Relaxed structures: amorphous SiO2/HfO2 with an oxide layer of 75% Sn and 25% Po

Each slab has the added oxide between SiO2 below and HfO2 above. Learned potentials melted, quenched and relaxed it. DFT then relaxed only its middle, for up to 12 steps.

A slab (Hf24O112Po2Si24Sn6), relaxed in r2SCAN:
168
Lattice="10.5 0 0 0 10.5 0 0 0 30" pbc="T T F"
O 2.996 5.014 5.336
O 5.366 3.873 5.737
O 5.246 6.572 5.677
Si 4.455 5.193 6.039
O 0.257 4.085 6.301
O 7.318 8.254 6.272
Si 1.819 4.564 6.404
O 7.016 1.911 6.476
O 10.146 8.079 6.626
Si 5.887 7.631 6.762
O 3.101 0.407 6.857
O 2.465 3.141 6.925
Si 5.922 2.995 6.997
O 4.772 8.794 7.015
O 1.563 6.036 7.067
Si 8.675 8.676 7.109
O 8.685 10.321 7.158
O 2.119 8.527 7.444
Si 8.118 1.306 7.51
Si 0.922 7.451 7.506
Si 3.167 1.871 7.605
O 9.255 2.443 7.621
Si 3.418 9.474 7.59
O 4.248 5.209 7.697
O 4.739 2.2 7.753
Si 10.026 3.853 7.754
O 6.521 4.073 8.088
O 6.17 6.789 8.135
O 9.201 5.213 8.155
O 8.483 7.932 8.535
Si 5.619 5.339 8.607
O 7.323 1.287 8.925
O 0.644 3.569 8.908
O 0.328 7.123 9
O 2.486 1.594 9.061
Si 9.276 6.598 9.053
O 3.622 9.763 9.193
Si 2.768 0.328 10.08
O 5.364 5.207 10.14
Si 7.489 2.001 10.407
Si 0.8 3.629 10.537
O 7.652 3.624 10.549
O 8.572 6.179 10.457
O 1.513 9.995 10.657
O 1.982 4.649 10.986
O 8.824 1.403 11.108
O 6.182 1.611 11.243
O 0.874 2.116 11.187
O 3.499 6.793 11.213
O 3.656 0.889 11.317
O 10.024 4.254 11.298
Si 8.515 4.785 11.302
Si 5.001 6.184 11.338
O 6.058 7.409 11.394
O 0.963 7.133 11.714
Si 2.164 6.048 11.829
Si 10.139 1.437 12.04
Si 5.066 0.824 12.079
Sn 1.179 8.98 12.327
O 5.545 9.809 12.29
O 5.055 5.174 12.585
Si 6.316 8.443 12.607
O 10.202 10.381 12.621
O 8.035 5.085 12.83
O 7.857 8.702 12.96
O 10.117 2.324 13.392
O 2.45 5.758 13.401
O 4.902 1.579 13.528
O 2.553 9.653 13.59
O 5.607 7.649 13.891
Sn 4.266 5.909 14.203
O 0.285 8.435 14.3
Si 7.84 4.878 14.431
Sn 9.023 9.419 14.372
Po 3.347 2.379 14.607
O 7.851 0.623 14.838
O 7.874 3.322 14.891
O 6.28 5.214 14.947
Sn 9.352 2.027 15.155
O 5.136 9.924 15.22
O 8.928 5.688 15.341
Sn 1.595 9.758 15.327
O 10.248 0.192 15.55
O 3.887 4.398 15.487
O 3.741 7.216 15.686
O 2.477 1.002 15.796
O 8.144 8.23 15.806
O 4.811 2.279 16.035
Po 5.854 8.214 15.966
Sn 6.253 0.855 16.062
O 10.495 3.077 16.362
Hf 5.699 4.167 16.689
O 1.34 5.302 17.046
Hf 8.77 6.701 17.056
O 1.884 8.753 17.056
O 6.928 2.371 17.193
O 7.011 5.847 17.227
O 6.658 9.752 17.235
Hf 2.843 6.521 17.354
Si 0.249 4.189 17.465
O 4.448 5.483 17.817
O 9.476 4.961 18.155
O 10.148 7.779 18.584
O 6.144 4.045 18.81
O 5.124 7.894 18.8
O 5.326 0.622 18.928
O 0.689 3.414 18.861
O 7.668 7.627 18.861
O 7.944 0.537 19.022
O 0.463 0.624 19.006
Hf 1.241 9.012 18.991
Hf 6.231 6.026 19.181
O 2.417 7.255 19.219
Hf 6.681 2.211 19.301
Hf 6.639 9.429 19.254
Si 1.156 2.015 19.567
O 2.719 1.942 19.718
O 2.816 9.596 20.165
O 8.371 2.577 20.353
Hf 9.45 4.325 20.357
O 7.992 5.674 20.366
Hf 9.155 7.547 20.409
Hf 9.296 0.505 20.457
Hf 4.091 0.738 20.479
Hf 3.962 7.825 20.468
O 0.091 9.247 20.789
O 8.082 9.307 20.757
O 0.281 2.234 20.932
O 5.474 2.183 20.939
O 0.02 5.941 20.907
O 5.155 6.185 20.85
O 5.298 9.407 20.92
O 4.137 0.65 22.572
O 9.388 0.651 22.561
O 4.138 4.129 22.57
O 9.389 4.128 22.562
O 4.15 7.639 22.567
O 9.401 7.639 22.558
O 1.418 0.641 22.768
O 6.666 0.641 22.767
O 1.418 4.134 22.768
O 6.667 4.134 22.767
O 1.429 7.637 22.758
O 6.677 7.638 22.755
Hf 0.314 5.886 23.044
Hf 5.562 5.887 23.049
Hf 0.314 9.388 23.043
Hf 0.301 2.387 23.051
Hf 5.55 2.388 23.058
Hf 5.561 9.389 23.051
Hf 8.151 7.637 24.143
Hf 2.892 0.639 24.159
Hf 8.145 0.64 24.15
Hf 2.893 4.134 24.158
Hf 8.145 4.134 24.151
Hf 2.899 7.636 24.151
O 4.188 2.39 24.539
O 9.438 2.389 24.53
O 4.196 5.886 24.522
O 9.446 5.886 24.513
O 4.195 9.39 24.523
O 9.447 9.391 24.512
O 1.744 2.387 24.581
O 6.997 2.389 24.579
O 1.755 5.89 24.575
O 7.006 5.892 24.571
O 1.754 9.384 24.574
O 7.007 9.385 24.573

A slab (Hf24O112Po2Si24Sn6), relaxed in r2SCAN:
168
Lattice="10.5 0 0 0 10.5 0 0 0 30" pbc="T T F"
O 10.183 8.895 5.442
O 0.717 1.18 5.665
O 9.416 6.224 5.713
O 10.373 3.712 5.791
O 7.665 4.291 6.063
Si 0.645 10.102 6.137
O 4.187 0.811 6.16
O 5.076 3.48 6.205
Si 9.2 7.764 6.208
O 2.51 2.918 6.342
O 7.568 8.087 6.262
O 2.205 9.547 6.293
Si 9.216 4.729 6.367
Si 0.905 2.618 6.468
O 4.89 8.663 6.615
Si 3.995 2.358 6.734
Si 6.223 4.49 6.811
O 5.842 6.102 6.772
Si 3.746 9.859 6.834
Si 6.169 7.696 7.071
O 10.27 10.38 7.471
O 9.73 7.758 7.743
O 9.373 4.705 7.997
O 0.59 2.769 8.088
O 6.368 3.982 8.339
O 4.166 2.169 8.354
Si 9.988 9.17 8.484
O 3.679 10.112 8.454
O 6.127 0.39 8.636
O 6.428 7.874 8.694
Si 10.389 3.931 9.01
Si 4.596 0.791 9.117
O 0.977 9.071 9.105
O 8.571 9.499 9.162
Si 7.484 0.136 9.517
O 8.406 1.449 9.458
O 0.869 5.1 9.634
Si 6.354 4.175 9.945
Si 6.212 7.05 10.062
O 7.037 5.653 10.154
O 4.631 6.767 10.314
O 9.745 3.385 10.368
O 4.855 4.221 10.567
O 4.408 0.951 10.664
Si 8.602 2.34 10.789
Si 1.17 9.007 10.751
O 7.185 3.135 10.858
Si 1.161 5.811 11.066
O 1.114 7.423 11.056
O 7.01 10.415 11.053
O 2.53 9.692 11.243
Si 4.23 5.524 11.32
O 6.853 7.863 11.289
O 2.641 5.359 11.533
O 10.46 9.751 11.572
Si 3.786 0.021 11.825
Si 6.46 9.248 12.02
O 9.112 1.477 12.053
O 0.108 5.377 12.247
O 4.88 9.408 12.239
Si 10.118 0.385 12.734
O 4.92 5.818 12.746
O 3.505 1.1 12.963
Po 8.816 5.854 13.041
O 0.972 1.077 13.224
O 8.201 3.897 13.376
O 7.157 9.162 13.434
O 9.42 10.191 14.034
Si 2.349 1.051 14.103
O 9.176 7.583 14.337
Si 8.378 9.021 14.468
O 5.509 3.959 14.634
Po 4.218 5.458 14.696
O 2.574 10.104 14.774
Si 8.809 3.669 14.886
O 9.524 5.213 14.905
O 9.84 2.463 15.001
O 2.459 2.333 15.066
O 5.463 6.847 15.396
O 7.729 8.998 15.929
O 0.957 8.014 16.082
O 7.806 3.576 16.153
Hf 10.026 6.74 16.449
Sn 5.877 3.309 16.511
Sn 2.36 9.265 16.518
Sn 10.049 1.637 16.797
O 4.087 4.508 16.756
O 4.635 1.822 16.911
O 0.83 5.43 16.889
Sn 6.337 7.895 16.865
Sn 2.797 2.72 17.001
O 4.416 9.211 16.961
O 0.986 0.226 17.051
O 8.3 0.846 17.099
O 7.925 6.503 17.071
O 0.898 2.943 17.44
O 6.212 4.166 18.319
O 6.506 9.212 18.447
O 5.86 6.741 18.597
O 9.938 6.733 18.606
O 2.481 9.199 18.596
O 2.853 1.264 18.695
Hf 4.577 10.456 18.679
O 2.783 3.928 18.762
O 9.539 4.232 18.812
Hf 7.906 5.345 18.815
O 2.75 6.455 18.773
O 9.749 9.386 18.832
O 6.211 1.185 18.898
Hf 0.959 5.129 18.868
Hf 8.063 0.093 18.97
O 9.859 1.422 18.979
Hf 4.4 5.243 19.015
Hf 0.95 10.473 19.197
Hf 2.691 7.807 20.249
O 4.499 9.043 20.172
Hf 2.735 2.555 20.346
Hf 6.229 7.946 20.284
Hf 9.742 7.913 20.267
Sn 6.16 2.522 20.384
Hf 9.581 2.833 20.358
O 0.945 3.687 20.445
O 4.573 3.777 20.438
O 7.715 3.788 20.392
O 7.93 6.475 20.517
O 7.934 9.012 20.531
O 1.002 8.971 20.608
O 8.017 1.261 20.749
O 0.972 6.434 20.691
O 4.483 6.484 20.741
O 1.184 1.166 20.805
O 4.447 1.223 20.762
O 2.735 2.353 22.407
O 6.234 2.351 22.408
O 9.74 2.356 22.409
O 2.733 7.603 22.406
O 6.237 7.6 22.404
O 9.745 7.605 22.407
O 2.731 5.075 22.604
O 6.233 5.073 22.601
O 9.735 5.076 22.601
O 2.736 10.326 22.607
O 6.234 10.323 22.601
O 9.737 10.326 22.606
Hf 0.986 0.941 22.894
Hf 4.484 0.939 22.892
Hf 7.984 0.938 22.893
Hf 0.983 6.193 22.89
Hf 4.482 6.188 22.886
Hf 7.983 6.188 22.888
Hf 2.73 3.603 23.993
Hf 6.231 3.602 23.992
Hf 9.734 3.605 23.993
Hf 6.234 8.849 23.991
Hf 2.735 8.852 23.993
Hf 9.737 8.854 23.995
O 0.984 2.311 24.366
O 4.482 2.306 24.366
O 7.98 2.307 24.364
O 4.483 4.747 24.414
O 7.982 4.749 24.415
O 0.98 4.753 24.419
O 0.984 7.559 24.366
O 4.486 7.554 24.36
O 7.985 7.556 24.36
O 0.987 10.001 24.423
O 4.486 9.996 24.418
O 7.983 9.998 24.419

A slab (Hf24O112Po2Si24Sn6), relaxed in r2SCAN:
168
Lattice="10.5 0 0 0 10.5 0 0 0 29" pbc="T T F"
O 1.71 0.561 5.115
O 2.025 3.406 5.242
O 2.77 6.049 5.505
O 9.518 6.581 5.495
O 8.828 3.955 5.553
O 4.935 7.755 5.618
O 2.35 8.626 5.623
O 10.242 9.147 5.589
Si 1.447 2 5.836
O 10.325 1.927 5.958
Si 1.227 9.735 5.958
O 7.623 1.511 6.063
Si 3.375 7.465 6.073
Si 2.111 4.739 6.218
O 7.717 8.217 6.169
Si 8.882 2.516 6.33
Si 9.522 5.212 6.337
Si 9.323 7.994 6.277
Si 6.15 8.318 6.589
O 0.576 4.932 6.717
O 5.924 9.937 6.682
Si 6.875 0.625 7.23
O 2.175 1.933 7.293
O 3.033 4.495 7.514
O 1.116 10.161 7.548
O 8.635 5.38 7.705
O 3.365 7.484 7.698
O 9.944 7.774 7.783
O 8.842 2.826 7.928
O 5.944 7.46 7.969
O 8.086 10.448 8.075
O 5.98 1.523 8.222
Si 1.67 0.915 8.445
Si 8.258 4.146 8.68
Si 4.543 7.228 8.788
O 6.67 3.954 8.903
O 0.161 1.323 8.975
Si 3.386 4.556 9.08
Si 9.353 0.314 9.196
Si 5.731 2.694 9.303
O 4.47 5.719 9.323
O 4.191 3.186 9.431
Si 9.799 7.882 9.384
O 2.732 0.731 9.611
O 10.059 9.437 9.652
O 2.08 4.835 10.005
O 0.498 6.99 9.985
O 8.316 7.585 10.009
O 8.945 4.263 10.127
O 4.377 8.151 10.071
O 8.853 0.87 10.649
O 6.171 2.076 10.739
Si 1.289 5.941 10.932
Si 2.549 0.602 11.222
O 6.339 8.953 11.432
Si 7.585 7.856 11.457
O 0.988 0.486 11.588
Si 9.529 4.111 11.621
Si 4.696 8.684 11.571
O 3.408 9.784 11.676
Si 9.994 1.11 11.813
O 0.143 5.237 11.839
O 10.229 2.696 11.896
O 6.956 6.427 11.921
O 3.246 1.847 12.04
O 2.261 6.641 11.98
Sn 5.228 1.875 12.389
O 8.747 8.261 12.494
O 8.416 4.226 12.799
O 4.461 7.846 12.922
O 9.348 0.519 13.165
O 4.959 0.291 13.493
O 1.018 8.873 13.537
O 5.957 3.251 13.585
Po 7.112 5.411 13.698
Hf 2.58 7.616 13.671
Sn 9.887 7.896 14.04
Sn 3.265 0.601 14.437
O 1.597 1.563 14.418
O 0.884 6.593 14.621
Si 8.764 0.516 14.657
O 7.192 0.862 14.773
O 8.595 6.461 14.832
O 8.92 9.411 15.203
O 3.38 6.539 15.259
O 3.004 9.393 15.389
O 4.382 2.012 15.467
Sn 6.476 2.573 15.491
O 7.691 4.14 15.546
O 9.45 1.612 15.594
O 2.342 3.779 15.819
O 10.423 4.39 15.941
Sn 0.68 2.426 15.957
O 5.038 4.366 16.044
O 6.244 7.893 16.008
Si 3.82 3.338 16.298
Hf 1.563 5.736 16.294
Hf 4.908 6.513 16.604
Hf 8.769 5.28 16.831
Sn 7.785 8.771 16.87
O 1.17 0.484 17.018
O 1.283 7.513 17.231
Hf 2.25 9.276 17.286
O 6.682 2.043 17.395
O 9.074 7.329 17.365
O 3.293 5.559 17.611
O 6.709 5.834 17.632
O 3.613 2.701 17.738
O 4.027 8.063 17.814
O 8.682 10.329 17.875
O 0.16 2.545 17.963
O 0.168 5.373 18.202
O 6.45 9.55 18.402
O 3.416 10.397 18.644
Hf 10.481 0.545 18.718
O 8.476 4.162 18.788
Hf 7.158 0.988 18.879
O 0.689 9.221 18.93
Hf 0.044 7.282 19.077
Hf 3.431 1.943 19.451
Hf 0.003 3.745 19.462
Hf 6.879 5.202 19.481
Hf 3.43 5.293 19.532
Po 4.772 8.963 19.478
O 2.057 3.852 19.649
O 5.134 4.174 19.622
O 8.907 1.495 19.838
O 5.326 1.208 19.898
O 1.557 1.317 19.923
O 1.808 6.629 19.942
O 8.747 6.581 19.943
O 5.194 6.712 19.889
O 10.487 2.824 21.544
O 3.502 8.069 21.546
O 7.008 8.075 21.549
O 10.492 8.07 21.541
O 3.493 2.82 21.55
O 6.993 2.827 21.556
O 3.5 0.293 21.738
O 6.998 0.297 21.745
O 10.494 0.296 21.735
O 3.498 5.541 21.746
O 10.497 5.542 21.742
O 6.997 5.548 21.753
Hf 1.746 1.409 22.023
Hf 5.248 1.412 22.036
Hf 8.746 1.416 22.03
Hf 1.747 6.655 22.027
Hf 5.248 6.66 22.035
Hf 8.75 6.663 22.032
Hf 3.494 4.07 23.138
Hf 6.995 4.077 23.142
Hf 10.493 4.071 23.134
Hf 3.499 9.322 23.128
Hf 7.003 9.325 23.134
Hf 10.498 9.324 23.124
O 1.738 2.774 23.499
O 5.241 2.777 23.512
O 8.746 2.782 23.508
O 1.747 8.027 23.494
O 5.253 8.028 23.505
O 8.758 8.031 23.506
O 1.749 10.469 23.549
O 1.745 5.218 23.562
O 5.242 5.221 23.566
O 8.747 5.225 23.563
O 5.248 10.469 23.558
O 8.751 10.475 23.556

A slab (Hf24O112Po2Si24Sn6), relaxed in r2SCAN:
168
Lattice="10.5 0 0 0 10.5 0 0 0 30" pbc="T T F"
O 8.546 9.016 5.413
O 9.991 1.163 5.61
O 8.214 6.169 5.643
O 1.482 3.083 6.038
O 9.409 3.753 6.055
O 6.736 4.058 6.239
Si 7.879 7.685 6.176
Si 9.007 10.452 6.164
O 2.165 5.665 6.322
O 6.249 7.796 6.331
O 7.59 0.715 6.381
Si 10.462 2.546 6.399
Si 8.198 4.75 6.485
O 3.49 7.952 6.625
O 4.088 3.887 6.659
Si 2.477 4.132 6.806
O 5.176 10.099 6.848
Si 4.969 8.501 7.069
Si 2.273 7.023 7.22
Si 5.566 3.624 7.287
O 0.841 7.789 7.269
Si 6.334 0.602 7.399
O 9.816 9.944 7.489
O 5.664 2.043 7.6
O 8.616 7.689 7.614
O 10.492 2.224 7.982
Si 10.016 8.405 7.99
O 8.33 4.993 8.102
O 2.137 4.033 8.391
O 5.89 4.426 8.686
O 2.608 6.528 8.745
O 4.992 8.235 8.658
O 6.987 0.029 8.764
Si 7.31 4.896 9.366
O 0.741 0.311 9.516
Si 0.318 1.832 9.532
O 10.398 8.385 9.572
O 2.524 9.051 9.587
Si 2.861 3.396 9.707
O 4.172 2.437 9.849
Si 4.037 8.607 9.911
O 7.209 6.344 10.09
O 1.571 2.592 10.237
Si 1.042 9.397 10.156
O 7.839 3.764 10.326
Si 2.835 6.181 10.328
Si 6.4 10.273 10.306
O 3.425 4.699 10.473
O 4.832 9.837 10.544
O 9.614 2.006 10.612
O 3.928 7.281 10.858
O 6.271 1.233 11.037
O 7.287 9.089 10.95
Si 4.989 2.216 11.268
Si 8.977 3.293 11.349
O 1.546 6.116 11.324
O 10.1 4.437 11.554
O 1.002 9.398 11.746
Sn 7.244 7.295 11.795
O 5.605 3.542 11.972
O 3.808 1.74 12.277
Si 0.933 4.958 12.311
O 1.912 3.708 12.623
O 8.159 3.136 12.74
O 7.059 5.604 12.81
Si 6.776 4.016 12.98
O 1.447 1.138 13.166
Si 2.565 2.311 13.15
Si 1.336 10.002 13.204
O 7.651 8.204 13.483
O 0.534 5.666 13.714
O 2.658 9.36 13.824
O 0.1 9.549 14.152
O 6.358 3.755 14.53
O 3.114 2.76 14.609
O 4.035 7.234 15.39
Sn 7.874 7.751 15.357
Sn 0.033 5.162 15.511
O 8.649 5.902 15.524
O 4.293 0.252 15.747
Hf 3.255 9.046 15.695
O 9.47 3.522 15.842
Si 10.47 9.703 15.766
O 10.048 0.729 15.979
Sn 7.48 4.137 16.085
Po 3.91 2.095 16.324
O 9.335 8.659 16.265
O 6.42 8.292 16.509
O 1.379 9.28 16.502
O 1.383 5.387 16.816
O 2.124 1.859 17.029
O 7.446 2.361 17.009
O 6.479 5.51 17.092
Sn 4.932 6.97 17.105
Sn 9.503 2.002 17.298
O 3.609 8.566 17.726
O 0.214 3.1 18.464
O 3.771 6.141 18.554
O 8.657 0.782 18.722
O 0.663 0.244 18.787
O 5.976 0.405 18.85
Hf 1.89 5.406 18.76
O 3.212 0.375 18.949
O 2.948 3.642 18.928
O 5.797 3.778 18.927
O 8.334 3.873 18.88
O 5.939 7.242 18.902
O 1.082 7.286 18.897
Hf 1.929 9.145 18.901
O 8.528 7.098 18.961
Po 7.123 9.042 19.012
Hf 1.859 1.912 19.182
Hf 6.989 2.134 19.233
Hf 7.092 5.481 19.31
O 0.409 5.277 20.211
Hf 9.97 7.161 20.331
Hf 4.548 0.295 20.41
Hf 9.824 0.26 20.404
Hf 9.696 3.662 20.396
Hf 4.389 3.801 20.409
Hf 4.411 7.162 20.394
O 0.363 9.002 20.526
O 5.641 8.994 20.529
O 0.402 1.989 20.72
O 5.571 2.051 20.713
O 5.65 5.529 20.75
O 3.087 8.85 20.668
O 8.328 9.194 20.741
O 3.045 5.555 20.836
O 3.09 2.014 20.883
O 8.287 2.052 20.859
O 8.421 5.443 20.901
O 4.233 0.246 22.498
O 9.485 0.249 22.507
O 4.232 3.75 22.5
O 9.482 3.752 22.507
O 4.234 7.249 22.499
O 9.485 7.248 22.506
O 1.706 0.254 22.698
O 6.958 0.256 22.698
O 1.704 3.753 22.695
O 6.957 3.755 22.698
O 1.707 7.253 22.697
O 6.958 7.255 22.7
Hf 2.82 2.004 22.983
Hf 8.072 2.004 22.99
Hf 2.821 5.503 22.983
Hf 8.072 5.504 22.992
Hf 2.822 9.003 22.984
Hf 8.073 9.004 22.991
Hf 0.237 0.253 24.09
Hf 5.484 0.252 24.084
Hf 0.237 3.753 24.089
Hf 5.485 3.753 24.084
Hf 0.237 7.252 24.089
Hf 5.485 7.253 24.085
O 1.383 2.004 24.511
O 4.19 2.001 24.454
O 6.631 2.003 24.512
O 9.441 2.005 24.463
O 1.385 5.502 24.51
O 4.192 5.504 24.455
O 6.632 5.503 24.512
O 9.442 5.505 24.465
O 1.384 9.004 24.51
O 4.192 9.001 24.456
O 6.631 9.005 24.511
O 9.443 9 24.464

A slab (Hf24O112Po2Si24Sn6), relaxed in r2SCAN:
168
Lattice="10.5 0 0 0 10.5 0 0 0 30" pbc="T T F"
O 1.194 2.421 5.496
O 9.444 0.815 5.855
O 3.773 2.955 5.921
O 1.853 4.984 5.878
O 1.628 7.661 5.973
O 5.391 8.342 6.13
Si 2.246 3.444 6.213
O 3.962 6.274 6.2
O 7.312 9.922 6.154
O 5.031 0.62 6.27
Si 0.433 1.247 6.317
O 1.341 10.381 6.274
O 9.752 8.802 6.444
Si 2.404 6.354 6.568
O 6.418 5.698 6.7
Si 0.856 8.887 6.712
Si 5.823 9.786 6.743
Si 8.786 10.09 6.707
Si 4.861 2.137 6.828
O 6.269 3.005 6.84
Si 5.295 6.881 6.843
Si 6.443 4.4 7.693
O 0.125 1.775 7.821
O 2.088 3.343 7.812
O 2.34 6.485 8.197
O 1.108 8.76 8.309
O 8.699 10.322 8.322
O 4.353 1.982 8.379
O 5.27 7.155 8.445
O 5.719 9.681 8.372
O 5.158 4.375 8.688
O 7.704 4.504 8.724
Si 0.986 2.712 8.801
Si 1.553 7.498 9.211
Si 5.941 8.342 9.301
Si 4.258 3.24 9.437
O 0.121 3.906 9.448
O 7.557 8.276 9.433
O 1.812 1.716 9.818
O 0.335 6.592 9.764
Si 8.274 9.716 9.758
O 3.058 4.176 10.113
Si 7.672 4.596 10.37
Si 0.053 5.173 10.463
O 2.296 8.147 10.511
O 7.243 0.195 10.561
O 4.414 2.233 10.738
O 9.528 9.388 10.714
O 5.401 8.123 10.804
O 6.521 5.651 10.855
Si 2.933 1.536 11.023
O 7.446 3.127 10.966
O 9.04 5.207 10.981
O 3.27 0.001 11.345
Si 2.497 4.096 11.659
O 1.104 4.916 11.679
Si 6.236 7.019 11.67
Si 2.365 9.208 11.756
Sn 7.455 1.489 12.025
O 2.302 2.549 12.15
Si 9.909 9.806 12.233
O 0.999 9.965 12.18
O 7.574 7.674 12.26
O 3.577 4.754 12.629
O 9.153 0.678 12.658
O 5.33 6.701 12.948
O 2.916 8.435 13.055
O 9.662 8.61 13.346
O 6.232 1.997 13.438
Si 4.49 5.552 13.634
Si 8.244 7.861 13.717
O 8.365 6.449 14.493
O 5.398 4.673 14.632
O 7.497 9.02 14.582
O 3.507 6.361 14.694
Sn 2.839 8.363 15.003
O 8.381 2.394 15.087
Sn 6.516 3.039 15.129
O 1.276 9.443 15.514
O 4.502 9.193 15.561
Sn 6.323 9.249 16.147
O 5.004 2.373 16.187
O 2.904 4.102 16.336
Sn 8.643 5.923 16.404
Po 9.977 9.324 16.387
Sn 9.541 2.595 16.637
O 10.058 4.466 16.564
O 10.068 7.325 16.641
O 7.197 4.378 16.719
Po 4.076 5.766 16.66
O 7.1 0.395 16.842
O 2.663 7.308 16.798
O 2.665 1.376 16.929
Si 3.601 2.662 16.87
O 6.995 7.517 16.917
O 10.49 0.908 17.052
O 8.557 2.434 18.411
O 3.672 3.153 18.449
O 0.457 9.262 18.357
Hf 1.712 0.58 18.494
O 8.41 5.956 18.534
O 3.208 5.826 18.638
O 8.349 9.33 18.65
O 2.929 9.406 18.622
O 5.848 5.867 18.738
O 5.768 9.364 18.652
O 6.089 2.401 18.828
O 0.864 2.552 18.803
Hf 7.12 0.607 18.868
Hf 7.144 4.163 18.876
O 0.733 5.872 18.852
Hf 1.937 7.625 18.86
Hf 7.116 7.651 19.012
Hf 1.924 4.229 19.186
O 3.303 0.902 19.959
Hf 4.357 9.518 20.114
Hf 9.808 2.381 20.174
Hf 4.579 2.459 20.204
Hf 9.738 5.914 20.194
Hf 9.72 9.396 20.178
O 8.577 0.714 20.338
O 8.612 4.136 20.301
Hf 4.529 5.914 20.276
O 3.339 7.651 20.337
O 0.596 0.559 20.466
O 8.589 7.611 20.468
O 5.789 0.611 20.619
O 3.299 4.189 20.648
O 5.89 4.205 20.645
O 0.631 7.782 20.572
O 0.575 4.164 20.727
O 5.843 7.656 20.654
O 4.704 2.422 22.313
O 9.955 2.423 22.312
O 4.703 5.925 22.312
O 9.953 5.925 22.311
O 4.703 9.422 22.311
O 9.954 9.425 22.31
O 1.982 2.416 22.508
O 7.232 2.417 22.509
O 1.982 5.915 22.507
O 7.232 5.915 22.51
O 1.982 9.416 22.507
O 7.232 9.416 22.507
Hf 0.868 0.666 22.796
Hf 6.119 0.666 22.795
Hf 0.869 4.166 22.796
Hf 6.119 4.168 22.797
Hf 0.87 7.666 22.794
Hf 6.119 7.666 22.796
Hf 3.455 2.415 23.898
Hf 8.706 2.417 23.897
Hf 3.454 5.915 23.897
Hf 8.706 5.916 23.896
Hf 3.455 9.415 23.896
Hf 8.705 9.416 23.896
O 2.31 0.665 24.322
O 4.75 0.668 24.268
O 7.56 0.666 24.32
O 10.001 0.671 24.269
O 2.309 4.165 24.322
O 4.75 4.17 24.269
O 7.56 4.166 24.324
O 10.001 4.171 24.266
O 2.309 7.665 24.32
O 4.75 7.671 24.269
O 7.56 7.666 24.321
O 10.001 7.671 24.267
